Relaxed point defects in Tm3Au3Sb4 (I-43d)

Each is one defect in a periodic cell, named by the atoms that it adds and removes. Nearby atoms may have rearranged, and its site needn't be the most stable one. Unless it was free, the lattice is the bulk crystal's, which may come from another functional.

Au in place of one Tm atom (Au19Sb24Tm17, charge -1, atomic moments summing to 0.6 μB), loosely relaxed in r2SCAN:
60
Lattice="0 0 -9.8106 0 9.8106 0 14.7159 4.9053 -4.9053" pbc="T T T"
Sb 13.877 8.888 -13.808
Sb 11.374 13.068 -13.111
Tm 8.588 4.878 -12.255
Au 13.462 4.794 -12.199
Tm 11.02 9.772 -12.245
Sb 11.403 6.439 -11.396
Sb 8.261 8.201 -11.393
Tm 4.93 7.347 -11.047
Tm 14.676 7.281 -10.98
Au 9.812 12.222 -11.013
Sb 5.802 4.026 -10.673
Sb 13.887 10.623 -10.668
Sb 4.075 10.651 -10.614
Tm 2.51 3.72 -9.867
Au 2.491 8.552 -9.921
Au 7.411 6.12 -9.808
Au 12.257 8.554 -9.812
Tm 7.36 10.97 -9.764
Tm 12.277 13.42 -9.786
Sb 0.617 0.57 -9.182
Sb 8.953 4.005 -8.947
Sb 10.68 10.65 -8.93
Tm 0.057 7.258 -8.553
Tm 9.818 7.339 -8.588
Au 14.707 12.252 -8.58
Au 5.032 2.482 -8.521
Sb 6.489 8.207 -8.251
Sb 3.334 6.511 -8.245
Sb 13.137 6.47 -8.221
Au 2.329 1.777 -7.702
Tm 6.244 4.912 -7.368
Au 11.05 4.88 -7.385
Tm 13.477 9.783 -7.368
Au 1.302 4.863 -7.34
Au 8.605 9.758 -7.332
Sb 13.115 13.085 -6.468
Sb 6.519 11.344 -6.428
Sb 3.584 3.525 -6.219
Au 4.966 7.292 -6.188
Tm 9.828 12.226 -6.111
Sb 8.983 5.755 -5.773
Sb 0.908 8.908 -5.78
Sb 10.711 8.909 -5.761
Au 7.414 3.664 -4.91
Tm 12.249 6.106 -4.915
Tm 2.493 6.225 -4.909
Tm 7.359 8.569 -4.915
Au 12.308 10.987 -4.874
Au 2.478 1.171 -4.842
Sb 4.101 8.929 -4.086
Sb 5.832 5.783 -4.02
Au 9.84 7.325 -3.676
Tm 4.97 2.373 -3.602
Sb 1.607 3.297 -3.308
Sb 8.235 11.377 -3.309
Au 3.728 4.88 -2.495
Tm 1.222 9.772 -2.52
Au 6.159 9.763 -2.427
Sb 1.595 6.415 -1.623
Au 0.008 2.479 -1.235

Sb in place of one Au atom (Au35Sb49Tm36, charge +4), relaxed in r2SCAN:
120
Lattice="-9.8106 0 9.8106 -9.8106 0 -9.8106 -4.9053 -14.7159 -4.9053" pbc="T T T"
Sb -13.868 -13.87 -13.868
Au -13.472 -9.806 -12.276
Sb -11.374 -11.428 -11.36
Tm -14.709 -12.274 -11.046
Au -12.297 -13.493 -9.765
Au -17.141 -11.038 -9.831
Tm -12.251 -8.571 -9.824
Au -12.258 -3.697 -9.798
Sb -10.661 -5.771 -8.943
Au -14.71 -7.385 -8.589
Tm -9.804 -2.461 -8.58
Tm -9.847 -12.25 -8.493
Sb -16.276 -13.125 -8.231
Sb -13.132 -11.377 -8.212
Au -18.403 -14.712 -7.397
Tm -15.933 -9.813 -7.358
Au -11.027 -9.788 -7.367
Tm -13.487 -4.929 -7.365
Au -8.571 -4.921 -7.36
Au -11.031 -0.017 -7.357
Sb -13.113 -8.219 -6.506
Sb -16.3 -6.535 -6.497
Au -14.689 -12.255 -6.108
Tm -9.789 -7.362 -6.123
Au -14.691 -2.489 -6.132
Sb -20.511 -13.857 -5.797
Sb -18.778 -10.671 -5.756
Sb -8.942 -10.666 -5.763
Sb -10.667 -4.03 -5.777
Sb -8.963 -0.883 -5.751
Sb -10.701 -13.812 -5.744
Tm -17.249 -13.37 -5.068
Tm -7.346 -13.478 -4.889
Tm -12.219 -10.935 -4.913
Au -17.159 -8.612 -4.888
Au -7.349 -8.585 -4.888
Au -12.237 -6.136 -4.933
Tm -17.119 -3.808 -4.906
Tm -7.396 -3.712 -4.886
Tm -12.256 -1.261 -4.927
Sb -13.661 -13.838 -4.112
Sb -4.066 -4.093 -4.059
Sb -15.603 -0.911 -4.063
Sb -15.57 -10.7 -4.012
Sb -5.762 -10.683 -4.034
Sb -13.845 -4.078 -4.038
Sb -5.799 -0.864 -4.005
Au -19.696 -12.272 -3.711
Au -9.783 -12.246 -3.671
Tm -14.701 -7.369 -3.704
Tm -4.883 -7.366 -3.685
Au -9.832 -2.478 -3.659
Sb -21.193 -8.224 -3.329
Sb -11.38 -8.206 -3.321
Sb -18.032 -6.519 -3.318
Sb -8.214 -6.496 -3.312
Tm -18.421 -9.794 -2.463
Au -13.475 -9.769 -2.452
Tm -8.611 -0.023 -2.465
Tm -8.581 -9.8 -2.447
Au -15.934 -4.962 -2.444
Tm -11.058 -4.921 -2.447
Au -6.125 -4.934 -2.438
Au -3.688 -0.011 -2.423
Sb -18.224 -13.082 -1.566
Sb -8.2 -13.135 -1.588
Sb -11.377 -11.387 -1.586
Sb -18.03 -3.357 -1.598
Sb -8.202 -3.327 -1.609
Sb -11.42 -1.589 -1.571
Tm -14.754 -2.491 -1.325
Au -19.619 -7.349 -1.223
Au -9.801 -7.347 -1.222
Tm -4.871 -2.5 -1.222
Tm -14.615 -12.11 -1.11
Sb -5.753 -8.954 -0.873
Sb -15.6 -8.948 -0.859
Sb -4.032 -5.789 -0.857
Sb -13.842 -5.801 -0.848
Au -12.2 -13.467 0.026
Au -17.182 -11.072 -0.024
Tm -12.245 -8.574 -0.003
Tm -17.162 -6.174 0.006
Tm -7.343 -6.167 -0.005
Au -12.299 -3.67 0.021
Au -7.276 -1.267 -0.032
Au -17.181 -1.244 -0.049
Sb -18.747 -8.965 0.849
Sb -8.934 -8.956 0.859
Sb -10.7 -5.779 0.862
Tm -9.717 -2.623 1.098
Tm -9.774 -12.233 1.22
Au -14.709 -7.395 1.236
Sb -16.271 -3.317 1.546
Sb -16.315 -13.152 1.566
Sb -13.112 -11.406 1.609
Sb -6.471 -3.347 1.587
Sb -13.342 -1.655 1.557
Sb -3.303 -1.599 1.584
Au -11.029 -9.811 2.441
Au -8.574 -4.954 2.439
Tm -13.514 -14.711 2.467
Tm -15.969 -9.814 2.454
Tm -13.522 -4.944 2.462
Tm -16.094 -0.01 2.456
Sb -11.028 -0.025 2.461
Tm -6.005 -0.008 2.451
Sb -13.114 -8.238 3.32
Sb -16.296 -6.507 3.319
Au -14.74 -12.256 3.667
Tm -9.796 -7.376 3.691
Au -14.795 -2.467 3.719
Sb -10.665 -4.023 4.011
Sb -8.749 -0.914 4.128
Tm -12.303 -11.026 4.876
Au -12.228 -6.135 4.879
Tm -12.359 -1.392 5.068
Au -9.784 -2.486 6.117
Tm -11.034 -4.928 7.359
Sb -11.382 -1.615 8.23

One Tm vacancy (Au36Sb48Tm35, charge -3), relaxed in r2SCAN:
119
Lattice="-9.8106 0 9.8106 -9.8106 0 -9.8106 -4.9053 -14.7159 -4.9053" pbc="T T T"
Au -13.491 -9.796 -12.273
Sb -11.428 -11.443 -11.394
Tm -14.665 -12.291 -11.055
Tm -12.239 -8.625 -9.83
Au -12.269 -3.671 -9.792
Au -12.318 -13.527 -9.747
Sb -8.943 -8.951 -8.941
Sb -10.683 -5.766 -8.935
Tm -9.827 -12.288 -8.65
Au -14.703 -7.372 -8.584
Tm -9.759 -2.423 -8.571
Sb -16.298 -13.132 -8.231
Sb -13.144 -11.377 -8.211
Au -8.584 -14.7 -7.352
Tm -15.956 -9.819 -7.357
Au -11.026 -9.832 -7.351
Tm -13.499 -4.903 -7.361
Au -8.588 -4.901 -7.356
Au -11.034 -0.005 -7.355
Sb -13.124 -8.249 -6.496
Sb -16.303 -6.503 -6.493
Sb -6.497 -6.489 -6.49
Au -14.736 -12.263 -6.12
Tm -9.806 -7.361 -6.136
Au -14.72 -2.443 -6.131
Sb -10.685 -13.839 -5.774
Sb -18.753 -10.684 -5.777
Sb -8.944 -10.687 -5.759
Sb -10.683 -4.034 -5.765
Sb -8.934 -0.899 -5.769
Sb -20.468 -13.841 -5.744
Tm -17.216 -13.514 -4.888
Tm -7.339 -13.483 -4.908
Tm -22.054 -11.11 -4.877
Tm -12.273 -11.066 -4.909
Au -17.184 -8.583 -4.881
Au -7.369 -8.578 -4.89
Au -12.256 -6.143 -4.934
Tm -7.33 -3.611 -4.938
Tm -12.248 -1.242 -4.909
Sb -5.758 -0.863 -4.066
Sb -13.852 -13.867 -4.046
Sb -23.657 -13.83 -4.039
Sb -15.595 -10.676 -4.028
Sb -5.775 -10.668 -4.04
Sb -13.844 -4.051 -4.047
Sb -4.036 -4.049 -4.031
Sb -15.589 -0.865 -4.032
Au -9.815 -12.277 -3.67
Tm -14.71 -7.357 -3.679
Tm -4.898 -7.349 -3.688
Au -9.822 -2.454 -3.673
Au -19.591 -12.247 -3.637
Sb -21.2 -8.22 -3.321
Sb -11.394 -8.229 -3.325
Sb -18.034 -6.47 -3.316
Sb -8.236 -6.478 -3.322
Au -13.49 -9.81 -2.459
Tm -8.59 -9.818 -2.452
Au -15.93 -4.896 -2.46
Tm -11.045 -4.91 -2.451
Au -6.137 -4.915 -2.458
Au -13.486 -0.008 -2.468
Tm -8.601 -0.018 -2.471
Tm -18.443 -9.835 -2.441
Sb -18.044 -13.144 -1.569
Sb -8.224 -13.141 -1.586
Sb -11.402 -11.401 -1.579
Sb -18.037 -3.333 -1.6
Sb -8.224 -3.333 -1.595
Sb -11.412 -1.617 -1.578
Sb -1.592 -1.588 -1.582
Tm -4.913 -2.437 -1.269
Tm -14.731 -12.268 -1.222
Au -9.804 -7.363 -1.225
Au -19.614 -7.337 -1.219
Tm -14.731 -2.427 -1.162
Sb -15.576 -8.916 -0.874
Sb -5.775 -8.934 -0.869
Sb -13.847 -5.778 -0.865
Sb -4.042 -5.776 -0.866
Au -17.201 -1.185 -0.066
Au -12.275 -13.486 0.018
Au -17.153 -11.022 -0.044
Au -7.339 -11.049 -0.027
Tm -12.261 -8.586 0
Tm -17.153 -6.089 0.013
Tm -7.358 -6.147 -0.005
Au -12.263 -3.693 0.036
Au -7.346 -1.233 -0.021
Sb -8.946 -8.969 0.869
Sb -10.67 -5.786 0.87
Au -14.712 -7.366 1.232
Tm -9.823 -2.45 1.221
Tm -9.818 -12.281 1.265
Sb -16.31 -13.102 1.577
Sb -13.14 -11.379 1.592
Sb -16.321 -3.27 1.58
Sb -6.488 -3.323 1.579
Sb -13.145 -1.574 1.566
Sb -3.326 -1.576 1.585
Tm -13.534 -4.874 2.442
Tm -13.505 -14.696 2.475
Tm -15.956 -9.807 2.452
Au -11.044 -9.813 2.466
Au -8.583 -4.903 2.451
Au -11.037 -0.006 2.454
Tm -6.145 -0.002 2.456
Sb -13.132 -8.232 3.322
Au -14.685 -2.469 3.644
Au -14.73 -12.261 3.68
Tm -9.806 -7.363 3.683
Sb -10.685 -4.023 4.03
Sb -8.949 -0.868 4.048
Au -12.25 -6.129 4.881
Tm -7.363 -3.662 4.902
Tm -12.316 -1.206 4.883
Au -9.826 -2.453 6.13
Tm -11.048 -4.899 7.36

One Au vacancy (Au35Sb48Tm36, charge -1), relaxed in r2SCAN:
119
Lattice="-9.8106 0 9.8106 -9.8106 0 -9.8106 -4.9053 -14.7159 -4.9053" pbc="T T T"
Au -13.483 -9.806 -12.264
Tm -14.707 -12.261 -11.032
Au -12.258 -13.481 -9.812
Tm -12.257 -8.574 -9.814
Sb -8.945 -8.946 -8.943
Sb -10.678 -5.756 -8.935
Tm -9.783 -12.256 -8.637
Au -14.72 -7.36 -8.578
Tm -9.801 -2.443 -8.588
Sb -16.304 -13.124 -8.224
Sb -13.122 -11.381 -8.232
Tm -13.497 -14.695 -7.365
Au -8.572 -14.705 -7.388
Tm -15.949 -9.813 -7.354
Au -11.029 -9.823 -7.352
Tm -13.515 -4.889 -7.352
Au -8.576 -4.886 -7.363
Au -11.031 0.001 -7.357
Au -18.384 -14.71 -7.339
Sb -13.122 -8.232 -6.497
Sb -16.316 -6.481 -6.494
Sb -6.496 -6.498 -6.492
Au -14.699 -12.263 -6.136
Tm -9.806 -7.355 -6.128
Au -14.724 -2.414 -6.125
Sb -20.461 -13.846 -5.75
Sb -10.678 -13.846 -5.786
Sb -18.737 -10.693 -5.765
Sb -8.947 -10.69 -5.761
Sb -10.675 -4.021 -5.773
Sb -8.935 -0.867 -5.768
Tm -7.356 -13.49 -4.918
Tm -22.055 -11.059 -4.899
Tm -12.279 -11.096 -4.909
Au -17.179 -8.574 -4.89
Au -7.369 -8.583 -4.888
Au -12.252 -6.127 -4.926
Tm -7.332 -3.65 -4.919
Tm -12.266 -1.22 -4.9
Tm -17.075 -13.574 -4.811
Sb -15.571 -10.666 -4.052
Sb -5.748 -0.845 -4.056
Sb -23.652 -13.856 -4.039
Sb -14.022 -13.93 -3.991
Sb -5.769 -10.67 -4.033
Sb -13.849 -4.036 -4.045
Sb -15.586 -0.845 -4.019
Au -19.582 -12.276 -3.66
Au -9.819 -12.293 -3.675
Tm -14.707 -7.357 -3.674
Tm -4.896 -7.35 -3.683
Au -9.797 -2.453 -3.677
Sb -21.201 -8.212 -3.321
Sb -11.398 -8.224 -3.321
Sb -18.032 -6.466 -3.32
Sb -8.224 -6.474 -3.317
Tm -11.113 -14.713 -2.45
Au -13.49 -9.836 -2.455
Tm -8.608 -9.816 -2.456
Au -15.934 -4.889 -2.458
Au -6.125 -4.892 -2.462
Tm -20.787 -14.711 -2.448
Tm -18.409 -9.803 -2.447
Tm -11.041 -4.896 -2.446
Sb -17.85 -13.19 -1.669
Sb -8.223 -13.137 -1.59
Sb -21.196 -11.4 -1.597
Sb -11.422 -11.429 -1.591
Sb -18.018 -3.317 -1.581
Sb -8.224 -3.319 -1.584
Sb -11.401 -1.606 -1.587
Sb -1.593 -1.582 -1.589
Tm -14.793 -12.372 -1.315
Au -19.616 -7.335 -1.222
Au -9.815 -7.345 -1.222
Tm -14.689 -2.448 -1.175
Tm -4.904 -2.43 -1.224
Sb -15.571 -8.938 -0.875
Sb -5.775 -8.927 -0.87
Sb -13.857 -5.778 -0.862
Sb -4.048 -5.765 -0.858
Au -12.296 -13.502 0.018
Au -17.169 -11.029 -0.04
Au -7.349 -11.036 -0.024
Tm -12.261 -8.589 -0.004
Tm -17.163 -6.129 -0.005
Tm -7.369 -6.119 -0.002
Au -12.289 -3.677 0.029
Au -2.465 -3.668 0.017
Au -17.142 -1.222 -0.003
Au -7.374 -1.203 -0.026
Sb -8.949 -8.956 0.862
Sb -10.671 -5.755 0.877
Tm -9.807 -12.275 1.224
Au -14.711 -7.371 1.231
Tm -9.889 -2.336 1.312
Sb -16.299 -13.103 1.579
Sb -13.137 -11.383 1.577
Sb -16.28 -3.305 1.597
Sb -6.506 -3.278 1.589
Sb -3.324 -1.566 1.588
Sb -12.954 -1.518 1.663
Tm -13.506 -4.898 2.445
Au -8.589 -4.859 2.445
Tm -15.946 -9.815 2.45
Au -11.028 -9.827 2.461
Sb -13.117 -8.236 3.318
Au -14.704 -12.254 3.684
Tm -9.8 -7.352 3.669
Au -14.674 -2.427 3.671
Sb -9.109 -0.795 3.993
Sb -10.668 -4.017 4.052
Tm -12.171 -1.131 4.796
Au -12.25 -6.127 4.877
Tm -7.367 -3.616 4.902
Sb -13.828 -4.031 5.77
Au -9.789 -2.44 6.142
Tm -11.041 -4.887 7.357
Tm -8.586 -0.006 7.366
